Relaxed structures from a DFT study of Ta substituting for Al at the Σ3 (112)[1-10] symmetric tilt grain boundary in CsCl-type RuAl

They can include metastable forms and reference structures, such as a clean host or a free molecule. Learned potentials proposed many of the starting structures, and made any amorphous part.

A periodic cell (Al63Ru64Ta), relaxed in r2SCAN:
128
Lattice="11.9321 0 0 0 11.9321 0 0 0 11.9321" pbc="T T T"
Ru 2.983 5.963 0
Ru 5.97 5.97 0
Ru 8.944 5.969 0
Ru 11.93 5.963 -0.001
Ru 5.969 8.945 0
Ru 8.945 8.946 0
Ru 2.983 8.952 -0.001
Ru 11.93 8.952 0
Ta 1.491 1.491 1.492
Al 4.487 1.492 1.491
Al 7.457 1.491 1.492
Al 10.427 1.491 1.493
Al 1.491 4.485 1.492
Al 4.487 4.487 1.491
Al 7.457 4.473 1.492
Al 10.426 4.487 1.493
Al 1.491 7.457 1.492
Al 4.473 7.458 1.492
Al 7.457 7.457 1.492
Al 10.44 7.457 1.492
Al 1.49 10.43 1.492
Al 4.488 10.428 1.491
Al 7.456 10.441 1.492
Al 10.426 10.428 1.493
Ru 3.006 3.005 3.008
Ru 5.963 2.985 2.986
Ru 8.95 2.984 2.986
Ru 11.909 3.005 3.008
Ru 2.984 5.963 2.985
Ru 5.969 5.969 2.984
Ru 8.944 5.97 2.985
Ru 11.93 5.963 2.985
Ru 5.969 8.946 2.985
Ru 8.944 8.945 2.985
Ru 2.983 8.951 2.985
Ru 11.93 8.952 2.985
Ru 3.005 11.91 3.007
Ru 5.963 11.931 2.986
Ru 8.95 11.931 2.986
Ru 11.909 11.91 3.009
Al 1.491 1.491 4.489
Al 4.488 1.491 4.49
Al 7.456 1.491 4.476
Al 10.425 1.491 4.489
Al 1.491 4.488 4.489
Al 4.493 4.494 4.495
Al 7.457 4.475 4.476
Al 10.419 4.494 4.494
Al 1.49 7.457 4.474
Al 4.474 7.457 4.475
Al 7.456 7.457 4.476
Al 10.44 7.457 4.475
Al 1.491 10.427 4.489
Al 4.493 10.421 4.495
Al 7.456 10.44 4.476
Al 10.419 10.421 4.494
Ru 2.984 2.985 5.965
Ru 5.969 2.984 5.971
Ru 8.944 2.984 5.971
Ru 11.929 2.985 5.964
Ru 2.983 5.97 5.971
Ru 5.97 5.971 5.971
Ru 8.944 5.971 5.971
Ru 11.93 5.969 5.97
Ru 2.983 8.944 5.97
Ru 5.97 8.944 5.971
Ru 8.944 8.944 5.971
Ru 11.93 8.945 5.97
Ru 2.984 11.93 5.965
Ru 5.969 11.931 5.971
Ru 8.945 11.931 5.971
Ru 11.929 11.93 5.965
Al 1.491 1.491 7.458
Al 4.473 1.491 7.458
Al 7.457 1.491 7.458
Al 10.441 1.491 7.458
Al 1.49 4.474 7.458
Al 4.475 4.476 7.458
Al 7.457 4.477 7.458
Al 10.439 4.476 7.458
Al 1.491 7.457 7.458
Al 4.475 7.458 7.459
Al 7.457 7.457 7.458
Al 10.439 7.457 7.458
Al 1.491 10.441 7.458
Al 4.475 10.439 7.458
Al 7.457 10.438 7.458
Al 10.438 10.439 7.458
Ru 5.969 2.984 8.946
Ru 8.944 2.984 8.945
Ru 2.983 5.969 8.946
Ru 5.97 5.971 8.946
Ru 8.944 5.971 8.945
Ru 11.93 5.97 8.947
Ru 2.983 8.946 8.946
Ru 5.97 8.944 8.945
Ru 8.944 8.944 8.945
Ru 11.93 8.945 8.946
Ru 5.969 11.931 8.946
Ru 8.945 11.931 8.945
Ru 2.984 2.985 8.952
Ru 11.929 2.985 8.951
Ru 2.984 11.93 8.952
Ru 11.929 11.93 8.951
Al 1.49 1.491 10.427
Al 4.488 1.491 10.427
Al 7.457 1.491 10.441
Al 10.425 1.491 10.427
Al 1.49 4.488 10.428
Al 4.494 4.494 10.423
Al 7.457 4.475 10.44
Al 10.42 4.494 10.422
Al 1.491 7.458 10.442
Al 4.474 7.458 10.441
Al 7.457 7.458 10.441
Al 10.439 7.457 10.442
Al 1.49 10.427 10.428
Al 4.494 10.421 10.422
Al 7.457 10.44 10.44
Al 10.42 10.421 10.422
Ru 3.005 3.005 11.908
Ru 5.964 2.984 11.931
Ru 8.951 2.984 11.931
Ru 11.908 3.005 11.91
Ru 3.005 11.91 11.909
Ru 5.964 11.931 11.931
Ru 8.951 11.93 11.931
Ru 11.908 11.91 11.908

A periodic cell (Al87Ru88Ta), relaxed in r2SCAN with the first 24 atoms held:
176
Lattice="8.4373 5.1668 0 -8.4373 5.1668 0 0 0 27.0687" pbc="T T T"
Al 1.055 0.953 0
Ru -3.164 3.517 0
Ru 1.055 3.517 0
Ru 5.273 3.517 0
Al -3.164 6.119 0
Al 1.055 6.119 0
Al 5.273 6.119 0
Ru 1.055 8.684 0
Ru -5.273 5.135 1.256
Ru -1.054 5.135 1.256
Ru 3.164 5.135 1.256
Ru 7.382 5.135 1.256
Al -1.054 2.572 1.362
Al 3.164 2.572 1.362
Al -1.055 7.739 1.362
Al 3.164 7.739 1.362
Al -1.054 2.572 25.707
Al 3.164 2.572 25.707
Al -1.055 7.739 25.707
Al 3.164 7.739 25.707
Ru -5.273 5.135 25.813
Ru -1.054 5.135 25.813
Ru 3.164 5.135 25.813
Ru 7.382 5.135 25.813
Ru 1.053 1.679 2.454
Al -3.165 4.267 2.514
Al 1.052 4.267 2.514
Al 5.272 4.267 2.514
Ru -3.166 6.846 2.454
Ru 1.054 6.846 2.453
Ru 5.272 6.845 2.454
Al 1.053 9.434 2.514
Al -1.056 0.875 3.742
Ru -5.274 3.453 3.734
Ru -1.056 3.452 3.735
Ru 3.162 3.453 3.734
Al -5.275 6.042 3.742
Al -1.056 6.039 3.735
Al 3.162 6.042 3.742
Ru -1.056 8.62 3.734
Al -3.166 2.57 4.916
Al 1.054 2.57 4.916
Ru -7.383 5.161 4.926
Ru -3.164 5.161 4.924
Ru 1.054 5.161 4.924
Ru 5.272 5.161 4.925
Al -3.167 7.737 4.915
Al 1.054 7.737 4.915
Ru -1.056 1.738 6.163
Al -5.271 4.324 6.163
Al -1.055 4.321 6.163
Al 3.162 4.324 6.163
Ru -5.274 6.905 6.164
Ru -1.056 6.9 6.15
Ru 3.162 6.906 6.163
Al -1.055 9.487 6.162
Al 1.054 0.849 7.359
Ru -3.164 3.433 7.359
Ru 1.056 3.433 7.359
Ru 5.269 3.434 7.355
Al -3.164 6.015 7.356
Al 1.053 6.015 7.355
Al 5.272 6.016 7.358
Ru 1.059 8.6 7.355
Al -1.053 2.598 8.606
Al 3.164 2.599 8.609
Ru -5.272 5.174 8.594
Ru -1.055 5.17 8.592
Ru 3.162 5.175 8.594
Ru 7.382 5.174 8.591
Al -1.054 7.754 8.566
Al 3.165 7.766 8.608
Ru 1.053 1.72 9.79
Al -3.161 4.296 9.783
Al 1.054 4.296 9.783
Al 5.273 4.297 9.776
Ru -3.157 6.886 9.785
Ru 1.049 6.886 9.786
Ru 5.277 6.886 9.79
Al 1.056 9.464 9.776
Al -1.053 0.884 11.014
Al -1.054 6.043 11.007
Al -5.258 6.083 11.003
Al 3.151 6.083 11.003
Ru -1.055 8.617 11.017
Ru -5.274 3.497 11.07
Ru -1.054 3.482 11.077
Ru 3.166 3.498 11.07
Al -3.17 2.605 12.168
Al 1.062 2.606 12.169
Ru -7.368 5.209 12.232
Ru 5.258 5.208 12.233
Al -3.173 7.765 12.168
Al 1.062 7.766 12.168
Ru -3.17 5.207 12.269
Ru 1.059 5.208 12.269
Ru -1.054 1.686 13.534
Al -5.285 4.221 13.533
Al 3.173 4.221 13.534
Al -1.057 4.252 13.533
Ru -5.289 6.81 13.534
Ru -1.057 6.848 13.533
Ru 3.177 6.81 13.534
Ta -1.054 9.433 13.533
Ru -7.369 5.212 14.834
Ru -3.171 5.21 14.798
Ru 1.057 5.211 14.797
Ru 5.258 5.21 14.833
Al -3.17 2.608 14.898
Al 1.063 2.609 14.899
Al -3.173 7.768 14.899
Al 1.063 7.769 14.899
Ru -5.273 3.499 15.996
Ru -1.054 3.484 15.988
Ru 3.166 3.5 15.997
Ru -1.055 8.619 16.049
Al -1.055 0.885 16.054
Al -1.056 6.045 16.061
Al -5.26 6.085 16.066
Al 3.15 6.085 16.065
Ru 1.051 1.722 17.277
Al -3.16 4.298 17.284
Al 1.055 4.298 17.284
Al 5.274 4.3 17.291
Ru -3.158 6.888 17.281
Ru 1.048 6.888 17.281
Ru 5.276 6.889 17.277
Al 1.057 9.467 17.29
Al -1.055 2.6 18.461
Al 3.163 2.6 18.459
Ru -5.271 5.176 18.474
Ru -1.054 5.171 18.476
Ru 3.163 5.177 18.474
Ru 7.383 5.176 18.477
Al -1.055 7.756 18.501
Al 3.163 7.767 18.459
Al 1.056 0.85 19.709
Ru -3.166 3.433 19.708
Ru 1.054 3.434 19.709
Ru 5.268 3.434 19.712
Al -3.163 6.016 19.712
Al 1.055 6.017 19.712
Al 5.274 6.017 19.71
Ru 1.057 8.601 19.712
Ru -1.054 1.738 20.906
Al -5.273 4.325 20.905
Al -1.057 4.321 20.905
Al 3.16 4.325 20.905
Ru -5.273 6.906 20.905
Ru -1.055 6.901 20.918
Ru 3.164 6.907 20.905
Al -1.057 9.488 20.906
Ru -7.384 5.161 22.142
Ru -3.166 5.161 22.144
Ru 1.052 5.161 22.144
Ru 5.271 5.161 22.143
Al -3.164 2.57 22.152
Al 1.055 2.57 22.153
Al -3.165 7.737 22.154
Al 1.055 7.737 22.153
Al -1.057 0.875 23.326
Ru -5.274 3.453 23.335
Ru -1.055 3.451 23.335
Ru 3.163 3.453 23.335
Al -5.276 6.042 23.326
Al -1.058 6.039 23.333
Al 3.161 6.042 23.326
Ru -1.055 8.619 23.335
Ru 1.053 1.678 24.616
Al -3.164 4.266 24.555
Al 1.054 4.267 24.555
Al 5.273 4.266 24.555
Ru -3.167 6.845 24.616
Ru 1.054 6.845 24.616
Ru 5.272 6.844 24.615
Al 1.054 9.433 24.554

A periodic cell (Al87Ru88Ta), relaxed in r2SCAN with the first 24 atoms held:
176
Lattice="8.4373 5.1668 0 -8.4373 5.1668 0 0 0 27.0687" pbc="T T T"
Al 1.055 0.953 0
Ru -3.164 3.517 0
Ru 1.055 3.517 0
Ru 5.273 3.517 0
Al -3.164 6.119 0
Al 1.055 6.119 0
Al 5.273 6.119 0
Ru 1.055 8.684 0
Ru -5.273 5.135 1.256
Ru -1.054 5.135 1.256
Ru 3.164 5.135 1.256
Ru 7.382 5.135 1.256
Al -1.054 2.572 1.362
Al 3.164 2.572 1.362
Al -1.055 7.739 1.362
Al 3.164 7.739 1.362
Al -1.054 2.572 25.707
Al 3.164 2.572 25.707
Al -1.055 7.739 25.707
Al 3.164 7.739 25.707
Ru -5.273 5.135 25.813
Ru -1.054 5.135 25.813
Ru 3.164 5.135 25.813
Ru 7.382 5.135 25.813
Ru 1.053 1.679 2.453
Al -3.167 4.267 2.512
Al 1.055 4.267 2.512
Al 5.271 4.267 2.515
Ru -3.166 6.846 2.454
Ru 1.054 6.846 2.454
Ru 5.271 6.845 2.454
Al 1.053 9.434 2.515
Al -1.056 0.874 3.741
Ru -5.275 3.453 3.736
Ru -1.056 3.451 3.723
Ru 3.163 3.453 3.735
Al -5.278 6.042 3.742
Al -1.057 6.042 3.741
Al 3.164 6.042 3.742
Ru -1.056 8.62 3.737
Al -3.163 2.571 4.916
Al 1.051 2.571 4.916
Ru -7.384 5.161 4.928
Ru -3.168 5.163 4.921
Ru 1.057 5.162 4.921
Ru 5.274 5.161 4.928
Al -3.165 7.738 4.92
Al 1.054 7.737 4.92
Al -1.055 4.313 6.126
Ru -1.055 1.733 6.161
Al -5.272 4.324 6.168
Al 3.163 4.325 6.168
Ru -5.278 6.907 6.162
Ru -1.055 6.901 6.163
Ru 3.167 6.906 6.161
Al -1.054 9.487 6.169
Al -3.172 6.019 7.346
Al 1.062 6.019 7.346
Al 1.054 0.849 7.364
Ru -3.152 3.439 7.358
Ru 1.044 3.439 7.358
Ru 5.27 3.432 7.367
Al 5.274 6.017 7.364
Ru 1.059 8.599 7.368
Al -1.054 2.583 8.598
Al 3.137 2.611 8.596
Ru -5.269 5.182 8.6
Ru -1.055 5.161 8.559
Ru 3.159 5.183 8.601
Ru 7.383 5.169 8.604
Al -1.053 7.772 8.594
Al 3.194 7.778 8.595
Ru 1.048 1.722 9.797
Al -3.169 4.291 9.787
Al 1.061 4.292 9.787
Al 5.267 4.309 9.787
Ru -3.19 6.9 9.781
Ru 1.083 6.901 9.783
Ru 5.281 6.888 9.799
Al 1.063 9.477 9.787
Al -1.053 0.882 11.024
Ta -1.054 6.034 11.02
Al -5.293 6.071 11.018
Al 3.185 6.071 11.019
Ru -1.055 3.439 11.074
Ru -5.274 3.492 11.078
Ru 3.167 3.492 11.078
Ru -1.053 8.666 11.081
Al -3.175 2.586 12.182
Al 1.065 2.588 12.181
Al -3.178 7.768 12.19
Al 1.069 7.77 12.191
Ru -7.384 5.197 12.282
Ru -3.209 5.189 12.289
Ru 1.098 5.191 12.29
Ru 5.275 5.196 12.281
Ru -1.056 1.67 13.543
Al -1.057 4.241 13.527
Ru -5.275 6.813 13.543
Ru 3.163 6.813 13.543
Al -5.295 4.21 13.562
Al 3.183 4.21 13.56
Ru -1.057 6.851 13.57
Al -1.056 9.408 13.552
Ru -7.391 5.21 14.808
Ru -3.167 5.203 14.816
Ru 1.053 5.202 14.816
Ru 5.277 5.21 14.807
Al -3.166 2.606 14.905
Al 1.057 2.605 14.904
Al -3.158 7.77 14.91
Al 1.05 7.769 14.91
Ru -5.278 3.486 16.005
Ru -1.053 3.499 15.991
Ru 3.17 3.486 16.004
Ru -1.053 8.676 16.014
Al -1.056 0.916 16.064
Al -5.274 6.067 16.061
Al -1.056 6.078 16.071
Al 3.162 6.067 16.061
Ru 1.055 1.722 17.281
Al -3.164 4.298 17.29
Al 1.058 4.298 17.29
Al 5.273 4.301 17.292
Ru -3.166 6.889 17.285
Ru 1.055 6.889 17.286
Ru 5.271 6.889 17.282
Al 1.058 9.468 17.292
Al -1.056 2.606 18.46
Al 3.162 2.603 18.466
Ru -5.272 5.179 18.475
Ru -1.054 5.179 18.474
Ru 3.164 5.179 18.474
Ru 7.383 5.183 18.477
Al -1.056 7.771 18.466
Al 3.163 7.77 18.467
Al 1.056 0.851 19.713
Ru -3.165 3.434 19.71
Ru 1.052 3.434 19.711
Ru 5.272 3.435 19.712
Al -3.163 6.016 19.714
Al 1.055 6.016 19.714
Al 5.273 6.017 19.713
Ru 1.053 8.602 19.712
Ru -1.055 1.74 20.906
Al -5.275 4.325 20.905
Al -1.057 4.325 20.905
Al 3.161 4.325 20.905
Ru -5.273 6.907 20.908
Ru -1.055 6.907 20.907
Ru 3.164 6.907 20.908
Al -1.057 9.491 20.907
Ru -7.384 5.162 22.144
Ru -3.166 5.161 22.144
Ru 1.052 5.161 22.144
Ru 5.271 5.161 22.143
Al -3.164 2.57 22.153
Al 1.055 2.57 22.153
Al -3.164 7.737 22.154
Al 1.054 7.737 22.154
Al -1.058 0.875 23.327
Ru -5.274 3.453 23.335
Ru -1.055 3.452 23.335
Ru 3.164 3.453 23.335
Al -5.276 6.042 23.328
Al -1.058 6.042 23.327
Al 3.161 6.042 23.328
Ru -1.055 8.62 23.335
Ru 1.053 1.678 24.616
Al -3.164 4.267 24.555
Al 1.054 4.267 24.555
Al 5.273 4.267 24.555
Ru -3.165 6.845 24.616
Ru 1.053 6.845 24.616
Ru 5.272 6.845 24.616
Al 1.054 9.434 24.555

A periodic cell (Al87Ru88Ta), relaxed in r2SCAN with the first 24 atoms held:
176
Lattice="8.4373 5.1668 0 -8.4373 5.1668 0 0 0 27.0687" pbc="T T T"
Al 1.055 0.953 0
Ru -3.164 3.517 0
Ru 1.055 3.517 0
Ru 5.273 3.517 0
Al -3.164 6.119 0
Al 1.055 6.119 0
Al 5.273 6.119 0
Ru 1.055 8.684 0
Ru -5.273 5.135 1.256
Ru -1.054 5.135 1.256
Ru 3.164 5.135 1.256
Ru 7.382 5.135 1.256
Al -1.054 2.572 1.362
Al 3.164 2.572 1.362
Al -1.055 7.739 1.362
Al 3.164 7.739 1.362
Al -1.054 2.572 25.707
Al 3.164 2.572 25.707
Al -1.055 7.739 25.707
Al 3.164 7.739 25.707
Ru -5.273 5.135 25.813
Ru -1.054 5.135 25.813
Ru 3.164 5.135 25.813
Ru 7.382 5.135 25.813
Ru 1.053 1.681 2.454
Al -3.165 4.268 2.509
Al 1.053 4.27 2.514
Al 5.272 4.269 2.516
Ru -3.166 6.848 2.454
Ru 1.054 6.848 2.454
Ru 5.272 6.847 2.454
Al 1.053 9.436 2.514
Al -1.056 0.878 3.742
Ru -5.274 3.456 3.734
Ru -1.057 3.456 3.733
Ru 3.162 3.457 3.734
Al -5.277 6.045 3.74
Al -1.054 6.045 3.74
Al 3.162 6.045 3.742
Ru -1.055 8.623 3.735
Al -3.165 2.573 4.914
Al 1.051 2.574 4.917
Ru -7.384 5.165 4.926
Ru -3.165 5.165 4.914
Ru 1.055 5.165 4.926
Ru 5.273 5.165 4.927
Al -3.166 7.743 4.92
Al 1.056 7.74 4.917
Ru -1.056 1.743 6.164
Al -5.272 4.329 6.163
Al -1.056 4.329 6.163
Al 3.166 4.327 6.166
Ru -5.277 6.91 6.159
Ru -1.054 6.91 6.159
Ru 3.165 6.909 6.165
Al -1.056 9.493 6.167
Al -3.164 6.016 7.327
Al 1.057 0.856 7.36
Ru -3.163 3.436 7.354
Ru 1.05 3.442 7.356
Ru 5.274 3.435 7.371
Al 1.052 6.024 7.36
Al 5.274 6.018 7.358
Ru 1.061 8.608 7.356
Al -1.055 2.609 8.607
Al 3.154 2.609 8.593
Ru -5.257 5.192 8.595
Ru -1.069 5.192 8.595
Ru 3.16 5.18 8.598
Ru 7.388 5.18 8.599
Al -1.042 7.776 8.594
Al 3.167 7.777 8.608
Ru 1.055 1.733 9.792
Al -3.163 4.292 9.77
Al 1.027 4.314 9.768
Al 5.275 4.326 9.784
Ru -3.163 6.9 9.793
Ru 1.057 6.899 9.792
Ru 5.275 6.89 9.788
Al 1.086 9.481 9.768
Al -1.05 0.919 11.008
Al -5.294 6.06 11.017
Al -1.032 6.062 11.018
Al 3.163 6.084 11.008
Ru -5.266 3.498 11.077
Ru -1.059 3.5 11.075
Ru 3.127 3.5 11.056
Ru -1.014 8.669 11.056
Al -3.163 2.597 12.167
Al 1.032 2.59 12.178
Ta -3.163 7.772 12.21
Al 1.078 7.756 12.179
Ru -7.387 5.194 12.273
Ru -3.164 5.162 12.254
Ru 1.062 5.194 12.272
Ru 5.274 5.228 12.261
Ru -1.066 1.658 13.534
Al -5.286 4.232 13.542
Al -1.044 4.233 13.541
Ru -5.301 6.845 13.547
Ru -1.029 6.846 13.549
Ru 3.174 6.824 13.534
Al 3.162 4.244 13.552
Al -1.053 9.412 13.552
Ru -7.397 5.202 14.808
Ru -3.165 5.21 14.784
Ru 1.066 5.202 14.808
Ru 5.272 5.167 14.822
Al -3.162 2.587 14.889
Al 1.038 2.604 14.903
Al 1.074 7.772 14.902
Al -3.162 7.753 14.982
Ru -5.265 3.487 15.993
Ru -1.059 3.488 15.992
Ru 3.15 3.482 16.011
Ru -1.037 8.65 16.011
Al -1.065 0.9 16.053
Al -5.274 6.059 16.064
Al -1.055 6.06 16.064
Al 3.175 6.066 16.053
Ru 1.05 1.711 17.277
Al -3.162 4.292 17.276
Al 1.049 4.29 17.29
Al 5.276 4.289 17.294
Ru -3.164 6.873 17.302
Ru 1.059 6.877 17.276
Ru 5.274 6.882 17.276
Al 1.066 9.457 17.29
Al -1.056 2.597 18.459
Al 3.157 2.596 18.467
Ru -5.269 5.172 18.474
Ru -1.056 5.172 18.475
Ru 3.164 5.171 18.472
Ru 7.385 5.172 18.472
Al -1.049 7.763 18.467
Al 3.164 7.763 18.459
Al 1.056 0.845 19.709
Ru -3.165 3.428 19.705
Ru 1.052 3.429 19.71
Ru 5.272 3.428 19.711
Al -3.163 6.007 19.724
Al 1.055 6.012 19.709
Al 5.274 6.011 19.708
Ru 1.056 8.596 19.71
Ru -1.054 1.734 20.904
Al -5.273 4.319 20.905
Al -1.057 4.319 20.905
Al 3.162 4.32 20.904
Ru -5.274 6.901 20.908
Ru -1.053 6.902 20.908
Ru 3.164 6.901 20.904
Al -1.055 9.487 20.904
Ru -7.384 5.157 22.142
Ru -3.166 5.156 22.146
Ru 1.053 5.158 22.142
Ru 5.272 5.158 22.141
Al -3.164 2.566 22.15
Al 1.054 2.567 22.153
Al -3.164 7.733 22.154
Al 1.056 7.733 22.153
Al -1.057 0.872 23.325
Ru -5.274 3.45 23.334
Ru -1.056 3.449 23.334
Ru 3.163 3.45 23.334
Al -5.276 6.039 23.328
Al -1.057 6.039 23.328
Al 3.162 6.039 23.326
Ru -1.055 8.617 23.334
Ru 1.052 1.676 24.616
Al -3.164 4.264 24.556
Al 1.054 4.265 24.554
Al 5.273 4.265 24.553
Ru -3.166 6.843 24.616
Ru 1.053 6.843 24.616
Ru 5.272 6.843 24.615
Al 1.054 9.432 24.554

A slab (Al87Ru88Ta, net moment 8.3 μB), relaxed in r2SCAN with the first 24 atoms held:
176
Lattice="8.4373 5.1668 0 -8.4373 5.1668 0 0 0 38.54" pbc="T T F"
Al -1.054 2.571 17.3
Al 3.165 2.571 17.3
Al -1.054 7.738 17.3
Al 3.165 7.738 17.3
Ru -5.272 5.135 17.399
Ru -1.054 5.135 17.399
Ru 3.165 5.136 17.399
Ru 7.383 5.135 17.399
Al 1.055 0.956 18.665
Ru -3.163 3.521 18.657
Ru 1.055 3.522 18.657
Ru 5.274 3.521 18.657
Al -3.163 6.123 18.665
Al 1.055 6.123 18.665
Al 5.274 6.123 18.665
Ru 1.055 8.688 18.657
Ru -5.272 5.139 19.915
Ru -1.054 5.139 19.915
Ru 3.165 5.139 19.915
Ru 7.383 5.139 19.915
Al -1.054 2.576 20.02
Al 3.165 2.576 20.02
Al -1.054 7.743 20.02
Al 3.165 7.743 20.02
Al -3.165 2.475 6.499
Al 1.054 2.475 6.499
Ru -7.38 5.08 6.529
Ru -3.161 5.08 6.529
Ru 1.058 5.08 6.529
Ru 5.276 5.08 6.529
Al -3.165 7.642 6.499
Al 1.054 7.642 6.499
Ru -5.274 3.547 7.521
Ru -1.055 3.547 7.521
Ru 3.163 3.547 7.521
Ru -1.055 8.714 7.521
Al -1.052 0.947 7.648
Al -5.271 6.114 7.648
Al -1.052 6.114 7.648
Al 3.167 6.114 7.648
Ru 1.056 1.721 8.864
Al -3.163 4.293 8.901
Al 1.056 4.293 8.901
Al 5.274 4.293 8.901
Ru -3.162 6.887 8.864
Ru 1.056 6.887 8.864
Ru 5.275 6.888 8.864
Al 1.056 9.46 8.901
Al -1.053 2.614 10.022
Al 3.166 2.615 10.022
Al -1.053 7.781 10.022
Al 3.166 7.781 10.022
Ru -5.272 5.184 10.065
Ru -1.054 5.184 10.065
Ru 3.165 5.184 10.065
Ru 7.383 5.184 10.065
Al 1.056 0.851 11.297
Ru -3.163 3.432 11.286
Ru 1.055 3.432 11.286
Ru 5.274 3.432 11.286
Al -3.163 6.018 11.297
Al 1.056 6.018 11.297
Al 5.275 6.018 11.297
Ru 1.055 8.598 11.286
Ru -1.053 1.729 12.478
Al -5.273 4.314 12.492
Al -1.054 4.314 12.492
Al 3.164 4.314 12.493
Ru -5.272 6.895 12.478
Ru -1.054 6.896 12.478
Ru 3.165 6.896 12.478
Al -1.054 9.481 12.492
Al -3.163 2.566 13.734
Al 1.056 2.566 13.734
Ru -7.383 5.156 13.729
Ru -3.164 5.156 13.729
Ru 1.054 5.156 13.729
Ru 5.273 5.156 13.729
Al -3.163 7.732 13.734
Al 1.056 7.732 13.734
Al -1.056 0.874 14.909
Ru -5.273 3.45 14.921
Ru -1.054 3.45 14.921
Ru 3.164 3.45 14.921
Al -5.275 6.041 14.909
Al -1.056 6.041 14.908
Al 3.163 6.041 14.908
Ru -1.054 8.617 14.921
Al -3.164 4.267 16.141
Al 1.055 4.267 16.141
Al 5.273 4.267 16.141
Al 1.055 9.434 16.141
Ru 1.054 1.68 16.205
Ru -3.165 6.847 16.205
Ru 1.054 6.847 16.205
Ru 5.272 6.847 16.205
Ru 1.054 1.69 21.119
Ru -3.165 6.856 21.119
Ru 1.054 6.856 21.119
Ru 5.272 6.856 21.119
Al -3.165 4.276 21.176
Al 1.055 4.276 21.176
Al 5.273 4.276 21.177
Al 1.055 9.443 21.177
Al -1.056 0.877 22.402
Ru -5.273 3.458 22.397
Ru -1.055 3.456 22.39
Ru 3.164 3.458 22.397
Al -5.276 6.045 22.401
Al -1.056 6.044 22.402
Al 3.163 6.044 22.401
Ru -1.054 8.624 22.396
Al -3.163 2.583 23.593
Al 1.055 2.583 23.593
Ru -7.382 5.171 23.595
Ru -3.166 5.171 23.592
Ru 1.056 5.171 23.592
Ru 5.272 5.17 23.595
Al -3.162 7.75 23.594
Al 1.054 7.75 23.594
Ru -1.053 1.735 24.827
Al -5.272 4.319 24.83
Al -1.054 4.315 24.805
Al 3.163 4.32 24.83
Ru -5.272 6.903 24.825
Ru -1.054 6.898 24.828
Ru 3.165 6.902 24.824
Al -1.054 9.484 24.822
Al 1.059 0.861 26.033
Al -3.165 6.026 26.025
Al 1.06 6.026 26.025
Al 5.273 6.029 26.033
Ru -3.153 3.446 26.051
Ru 1.047 3.446 26.051
Ru 5.274 3.441 26.052
Ru 1.057 8.607 26.053
Al 3.148 2.603 27.247
Ru -1.053 5.155 27.245
Ru 7.384 5.17 27.247
Al -1.053 7.757 27.248
Al 3.184 7.769 27.246
Al -1.053 2.587 27.262
Ru -5.268 5.177 27.262
Ru 3.162 5.177 27.262
Ru 1.055 1.745 28.473
Al -3.176 4.319 28.518
Al 1.071 4.32 28.518
Al 5.27 4.343 28.502
Ru -3.18 6.911 28.467
Ru 1.073 6.912 28.467
Ru 5.276 6.911 28.474
Al 1.062 9.51 28.501
Al -1.054 0.863 29.629
Ru -5.299 3.449 29.69
Ru -1.053 3.414 29.727
Ru 3.193 3.449 29.691
Al -5.293 6.023 29.661
Ta -1.054 6.049 29.731
Al 3.186 6.024 29.661
Ru -1.053 8.671 29.668
Al -3.225 2.649 30.906
Al 1.119 2.65 30.907
Al -3.131 7.824 30.922
Al 1.027 7.824 30.922
Ru -3.223 5.219 31.024
Ru 1.115 5.22 31.025
Ru -7.406 5.265 31
Ru 5.296 5.264 31.001
Ru -1.053 1.707 31.992
Ru -5.221 6.804 32.045
Ru 3.117 6.803 32.047
Al -1.055 9.446 32.049
Al -5.352 4.203 32.066
Al 3.242 4.202 32.068
Al -1.053 4.287 32.097
Ru -1.051 6.904 32.129
